Relaxed surfaces of SeMg5S4 (R-3m)

Miller indices refer to the conventional cell with roughly a = 3.7 Å, c = 45.4 Å. A slab's termination, or an adsorbate's site, needn't be the most stable one. Unless it was free, the lattice is the bulk crystal's, which may come from another functional.

A (1 0 -1 10) slab (20 Mg, 16 S and 4 Se atoms), relaxed in r2SCAN:
40
Lattice="3.7172 0 0 0 18.589 0 0 0 22.3142" pbc="T T F"
Se 1.859 5.551 6.952
S 1.859 9.384 7.137
S 1.859 1.79 7.178
S 1.859 13.057 7.204
S 1.859 16.717 7.207
Mg 0 3.617 7.313
Mg 0 7.526 7.258
Mg 0 11.223 7.382
Mg 0 14.882 7.41
Mg 0 18.547 7.392
Mg 1.859 5.498 9.714
Mg 1.859 9.389 9.732
Mg 1.859 1.827 9.775
S 0 3.68 9.841
Mg 1.859 13.045 9.814
Mg 1.859 16.731 9.806
Se 0 7.43 9.85
S 0 11.212 9.893
S 0 14.886 9.916
S 0 18.575 9.891
S 1.859 1.85 12.398
S 1.859 5.524 12.421
S 1.859 16.75 12.423
Mg 0 0.005 12.508
Mg 0 3.692 12.5
Se 1.859 9.307 12.464
S 1.859 13.057 12.474
Mg 0 14.91 12.539
Mg 0 7.348 12.583
Mg 0 11.238 12.601
Mg 1.859 1.855 14.904
Mg 1.859 5.513 14.932
Mg 1.859 16.778 14.922
Mg 1.859 13.12 15.001
S 0 0.02 15.107
S 0 3.679 15.11
Mg 1.859 9.21 15.056
S 0 14.947 15.136
S 0 7.352 15.178
Se 0 11.185 15.362

A (10-17) slab (40 Mg, 32 S and 8 Se atoms), relaxed in r2SCAN:
80
Lattice="7.4344 0 0 -1.8586 16.936 0 0 0 25.861" pbc="T T F"
Se -0.001 0.487 6.578
Mg 1.626 2.242 7.458
Mg 5.806 2.242 7.458
S 3.716 3.709 7.57
S -0.001 4.086 7.721
Mg 1.874 5.707 8.216
Mg 5.561 5.709 8.215
S 3.717 7.422 8.306
S 0.001 7.505 8.32
Mg 1.847 9.237 8.809
Mg 5.587 9.237 8.809
S 3.719 11.013 8.871
S -0.002 11.05 8.88
Mg 5.576 16.408 8.984
Mg 1.855 12.799 9.32
Mg 5.578 12.793 9.351
S 0.003 14.621 9.397
S 3.714 14.606 9.394
Se 1.865 1.356 9.905
Se 5.568 1.35 9.903
Mg 1.859 16.299 9.902
Mg 3.717 3.311 10.183
Mg 0.001 3.392 10.3
S 1.873 5.147 10.64
S 5.561 5.144 10.639
Mg -0.002 7.019 10.881
Mg 3.719 7.001 10.945
S 1.855 8.802 11.266
S 5.579 8.803 11.265
Mg 0.009 10.636 11.468
Mg 3.708 10.635 11.453
S 1.859 12.449 11.807
S 5.575 12.423 11.821
Mg -0.044 14.292 11.984
Mg 3.761 14.288 11.988
S 1.859 16.073 12.388
S 5.575 16.065 12.403
Mg 1.809 0.915 12.62
Mg 5.625 0.915 12.619
Se 3.718 2.831 12.918
Se 0 2.88 12.943
Mg 1.908 4.796 13.242
Mg 5.527 4.796 13.242
S 0 6.574 13.473
S 3.718 6.582 13.458
Mg 1.903 8.355 13.877
Mg 5.532 8.359 13.873
S 3.718 10.224 14.04
S -0.001 10.198 14.054
Mg 1.85 12.012 14.393
Mg 5.585 12.012 14.408
S 0.003 13.845 14.595
S 3.714 13.844 14.596
Mg 5.574 15.646 14.916
Mg 1.86 15.629 14.98
S 1.844 0.564 15.221
S 5.59 0.567 15.222
Mg 3.716 2.319 15.561
Mg 0 2.401 15.678
Se 1.852 4.355 15.956
Se 5.583 4.361 15.958
Mg 0 6.348 15.959
S 1.856 8.026 16.464
S 5.579 8.041 16.467
Mg 0.003 9.848 16.541
Mg 3.715 9.854 16.51
Mg 3.717 6.239 16.877
S 1.86 11.597 16.981
S 5.574 11.634 16.99
Mg 0.011 13.41 17.052
Mg 3.706 13.41 17.052
S 1.857 15.142 17.541
Mg 1.843 0.004 17.645
Mg 5.59 0.002 17.646
S 5.576 15.225 17.555
S 3.718 1.625 18.14
S 0.001 2.002 18.291
Mg 2.091 3.469 18.403
Mg 5.345 3.469 18.403
Se 3.718 5.224 19.283
